Relaxed structures from a DFT study of these cases:
- Ga in place of one Rh atom 0.2 Å below the Al/Rh-terminated RhAl(110) surface
- Ga in place of one Rh atom 2.3 Å below the Al/Rh-terminated RhAl(110) surface
- Ga in place of one Rh atom 4.3 Å below the Al/Rh-terminated RhAl(110) surface

They can include metastable forms, forms that only their symmetry keeps from distorting, and reference structures, such as a clean host or a free molecule. Many lattices were held, and may come from another functional. Learned potentials proposed many of the starting structures, and made any amorphous part.

A slab (36 Al, 1 Ga and 35 Rh atoms), relaxed in rev-vdW-DF2 with the first 24 atoms held:
72
Lattice="8.9631 0 0 -2.9877 8.4505 0 0 0 24.1" pbc="T T F"
Rh 4.482 0 5.5
Al 1.992 0.704 5.5
Rh -0.498 1.408 5.5
Al 5.975 2.113 5.5
Rh 3.486 2.817 5.5
Al 0.996 3.521 5.5
Rh -1.494 4.225 5.5
Al 4.979 4.929 5.5
Rh 2.49 5.634 5.5
Al 0 6.338 5.5
Rh -2.49 7.042 5.5
Al 3.984 7.746 5.5
Al 0 0 7.613
Rh 6.473 0.704 7.613
Al 3.984 1.408 7.613
Rh 1.494 2.113 7.613
Al -0.996 2.817 7.613
Rh 5.477 3.521 7.613
Al 2.988 4.225 7.613
Rh 0.498 4.929 7.613
Al -1.992 5.634 7.613
Rh 4.482 6.338 7.613
Al 1.992 7.042 7.613
Rh -0.498 7.746 7.613
Rh 4.483 0.002 9.724
Al 1.992 0.704 9.707
Rh 8.464 1.407 9.724
Al 5.975 2.113 9.711
Rh 3.487 2.816 9.721
Al 0.997 3.516 9.712
Rh -1.494 4.226 9.725
Al 4.98 4.93 9.711
Rh 2.49 5.633 9.725
Al -0.001 6.343 9.712
Rh -2.491 7.043 9.721
Al 3.984 7.746 9.711
Al 0.005 0.002 11.842
Rh 6.474 0.704 11.827
Al 3.979 1.407 11.842
Rh 1.5 2.103 11.821
Al -0.994 2.82 11.836
Rh 5.476 3.522 11.829
Al 2.986 4.226 11.836
Rh 0.498 4.93 11.812
Al -1.989 5.634 11.836
Rh 4.483 6.337 11.829
Al 1.991 7.039 11.836
Rh -0.504 7.757 11.821
Rh -0.482 1.422 13.906
Rh 3.475 2.819 13.909
Al 0.997 3.527 13.922
Rh -1.452 4.239 13.929
Rh 2.449 5.62 13.929
Al 0 6.333 13.922
Rh -2.478 7.041 13.909
Rh 1.479 8.438 13.906
Al 5.97 2.105 13.956
Al 4.98 4.93 13.968
Al 3.99 7.755 13.956
Al 1.993 0.705 14.068
Rh 6.475 0.706 15.955
Rh 1.433 2.325 15.993
Rh 5.507 3.5 15.953
Rh 4.453 6.361 15.953
Rh -0.434 7.533 15.993
Al 0.028 0.017 16.135
Al 3.957 1.393 16.136
Al 7.89 2.726 16.157
Al 3.138 4.218 16.153
Al 6.822 5.642 16.154
Al 2.072 7.138 16.158
Ga 0.499 4.932 16.531

A slab (36 Al, 1 Ga and 35 Rh atoms), relaxed in rev-vdW-DF2 with the first 24 atoms held:
72
Lattice="8.9631 0 0 -2.9877 8.4505 0 0 0 24.1" pbc="T T F"
Rh 4.482 0 5.5
Al 1.992 0.704 5.5
Rh -0.498 1.408 5.5
Al 5.975 2.113 5.5
Rh 3.486 2.817 5.5
Al 0.996 3.521 5.5
Rh -1.494 4.225 5.5
Al 4.979 4.929 5.5
Rh 2.49 5.634 5.5
Al 0 6.338 5.5
Rh -2.49 7.042 5.5
Al 3.984 7.746 5.5
Al 0 0 7.613
Rh 6.473 0.704 7.613
Al 3.984 1.408 7.613
Rh 1.494 2.113 7.613
Al -0.996 2.817 7.613
Rh 5.477 3.521 7.613
Al 2.988 4.225 7.613
Rh 0.498 4.929 7.613
Al -1.992 5.634 7.613
Rh 4.482 6.338 7.613
Al 1.992 7.042 7.613
Rh -0.498 7.746 7.613
Rh 4.48 0.004 9.72
Al 1.996 0.706 9.713
Rh -0.498 1.408 9.727
Al 5.972 2.111 9.713
Rh 3.487 2.812 9.72
Al 0.994 3.523 9.712
Rh 7.46 4.222 9.719
Al 4.978 4.931 9.712
Rh 2.49 5.634 9.731
Al 0.001 6.336 9.712
Rh -2.48 7.045 9.719
Al 3.985 7.745 9.712
Al 0.005 0.003 11.833
Rh 6.467 0.698 11.828
Rh 1.5 2.119 11.828
Al 7.963 2.814 11.833
Rh 5.47 3.522 11.828
Al 2.99 4.224 11.826
Rh 0.517 4.935 11.838
Al -1.992 5.634 11.83
Rh 4.463 6.333 11.838
Al 1.991 7.043 11.827
Rh -0.49 7.745 11.828
Al 3.984 1.408 11.87
Rh -0.498 1.408 13.901
Rh 3.467 2.868 13.906
Rh -1.471 4.22 13.894
Rh 6.452 7.047 13.894
Rh 1.513 8.4 13.906
Al 2.005 0.709 13.987
Al 5.962 2.108 13.987
Al 0.961 3.459 13.974
Al 5.059 4.908 13.971
Al -0.078 6.359 13.971
Al 4.02 7.808 13.974
Ga 2.49 5.633 14.239
Rh 0.586 4.961 15.944
Rh 4.395 6.307 15.944
Rh 6.469 0.695 15.983
Rh 1.499 2.122 15.983
Rh 5.477 3.529 15.975
Rh -0.496 7.738 15.975
Al -1.991 5.634 16.143
Al 3.984 1.408 16.197
Al -0.995 2.828 16.161
Al 5.976 8.439 16.161
Al 3.024 4.125 16.503
Al 1.957 7.142 16.502

A slab (36 Al, 1 Ga and 35 Rh atoms), relaxed in rev-vdW-DF2 with the first 24 atoms held:
72
Lattice="8.9631 0 0 -2.9877 8.4505 0 0 0 24.1" pbc="T T F"
Rh 4.482 0 5.5
Al 1.992 0.704 5.5
Rh -0.498 1.408 5.5
Al 5.975 2.113 5.5
Rh 3.486 2.817 5.5
Al 0.996 3.521 5.5
Rh -1.494 4.225 5.5
Al 4.979 4.929 5.5
Rh 2.49 5.634 5.5
Al 0 6.338 5.5
Rh -2.49 7.042 5.5
Al 3.984 7.746 5.5
Al 0 0 7.613
Rh 6.473 0.704 7.613
Al 3.984 1.408 7.613
Rh 1.494 2.113 7.613
Al -0.996 2.817 7.613
Rh 5.477 3.521 7.613
Al 2.988 4.225 7.613
Rh 0.498 4.929 7.613
Al -1.992 5.634 7.613
Rh 4.482 6.338 7.613
Al 1.992 7.042 7.613
Rh -0.498 7.746 7.613
Al 1.992 0.704 9.737
Rh -0.493 1.41 9.731
Al 5.975 2.113 9.712
Rh 3.484 2.817 9.732
Al 1.005 3.5 9.677
Rh -1.477 4.23 9.744
Al 4.98 4.929 9.71
Rh 2.472 5.629 9.744
Al -0.009 6.359 9.677
Rh -2.488 7.042 9.732
Al 3.984 7.746 9.712
Rh 1.488 8.448 9.731
Rh 6.473 0.704 11.834
Rh 1.478 2.163 11.837
Al 7.934 2.758 11.847
Rh 5.499 3.515 11.832
Al 3.064 4.206 11.845
Al 6.895 5.653 11.845
Rh 4.46 6.344 11.832
Al 2.025 7.101 11.847
Rh -0.483 7.696 11.837
Al 0.013 0.005 11.857
Al 3.971 1.403 11.857
Ga 0.498 4.929 11.932
Rh -0.493 1.409 13.918
Rh 3.48 2.815 13.915
Rh -1.455 4.24 13.869
Rh 2.45 5.618 13.869
Rh -2.485 7.043 13.915
Rh 1.489 8.449 13.918
Al 1.992 0.704 14.013
Al 5.979 2.119 13.998
Al 4.979 4.929 13.997
Al 3.98 7.739 13.998
Al 1.016 3.459 14.099
Al -0.021 6.4 14.098
Rh 6.473 0.704 15.979
Rh 1.505 2.09 16.044
Rh 5.478 3.525 15.981
Rh 0.498 4.929 16.008
Rh 4.481 6.333 15.98
Rh -0.51 7.769 16.044
Al 3.994 1.413 16.201
Al 7.963 2.818 16.204
Al 2.987 4.227 16.203
Al -1.992 5.632 16.203
Al 1.995 7.04 16.204
Al 5.964 8.445 16.201
